Relaxed crystal structures

Y3Ga5O12 (Ia-3d), relaxed in r2SCAN0:
{"group": "Ia-3d", "cell": {"a": 12.21}, "sites": [["Y", "24c", 0.125, 0, 0.25], ["Ga", "16a", 0, 0, 0], ["Ga", "24d", 0.375, 0, 0.25], ["O", "96h", 0.0278, 0.0549, 0.6499]]}
